Relaxed point defects in Ti4C3N (Pm-3m)

Each is one defect in a periodic cell, named by the atoms that it adds and removes. Nearby atoms may have rearranged, and its site needn't be the most stable one. Unless it was free, the lattice is the bulk crystal's, which may come from another functional.

One interstitial C atom (C25N8Ti32), relaxed in r2SCAN with the lattice free:
65
Lattice="8.634 0.0409 0.0409 0.041 8.634 0.041 8.7159 8.7158 8.7159" pbc="T T T"
Ti 4.308 0.032 0.029
C 4.365 2.19 0.034
Ti 2.295 2.28 0.025
Ti 0.048 4.293 0.029
C 2.206 4.349 0.034
C 1.981 0.094 0.091
C 0.109 1.966 0.091
C 0.855 0.839 0.836
C 8.784 8.769 2.045
Ti 4.38 2.219 2.216
N 6.533 2.206 2.203
Ti 2.235 4.364 2.217
C 4.378 4.362 2.21
Ti 6.519 4.364 2.211
C 8.687 4.39 2.228
N 2.222 6.518 2.203
Ti 4.379 6.503 2.211
N 6.531 6.515 2.201
Ti 8.69 6.511 2.205
C 4.406 8.671 2.228
Ti 6.527 8.675 2.205
N 2.292 2.277 2.274
Ti 8.678 2.321 2.318
Ti 2.336 8.662 2.318
C 8.701 6.545 4.346
C 6.561 8.685 4.346
Ti 4.387 4.371 4.368
C 6.532 4.369 4.366
Ti 8.691 4.39 4.387
C 10.863 4.403 4.4
C 4.385 6.517 4.366
Ti 6.538 6.522 4.352
Ti 10.863 6.544 4.402
Ti 4.406 8.675 4.387
Ti 8.723 8.707 4.372
C 10.88 8.712 4.428
C 4.419 10.847 4.4
Ti 6.56 10.847 4.402
C 8.728 10.865 4.428
Ti 10.91 10.894 4.443
N 6.52 6.504 6.501
Ti 8.685 6.475 6.472
Ti 6.49 8.67 6.472
C 8.678 8.662 6.454
Ti 10.858 8.716 6.549
Ti 8.731 10.842 6.549
N 10.853 6.556 6.553
Ti 13.004 6.563 6.56
C 12.998 8.726 6.583
N 6.572 10.838 6.554
N 10.897 10.881 6.597
Ti 13.054 10.888 6.582
Ti 6.579 12.989 6.56
C 8.742 12.982 6.583
Ti 10.904 13.039 6.582
C 13.06 13.044 6.596
Ti 8.462 8.447 8.444
C 15.107 8.703 8.7
C 8.719 15.091 8.7
Ti 15.165 15.149 8.749
Ti 15.202 10.883 8.754
C 15.236 13.023 8.764
Ti 13.081 13.065 8.754
Ti 10.899 15.186 8.754
C 13.039 15.22 8.764
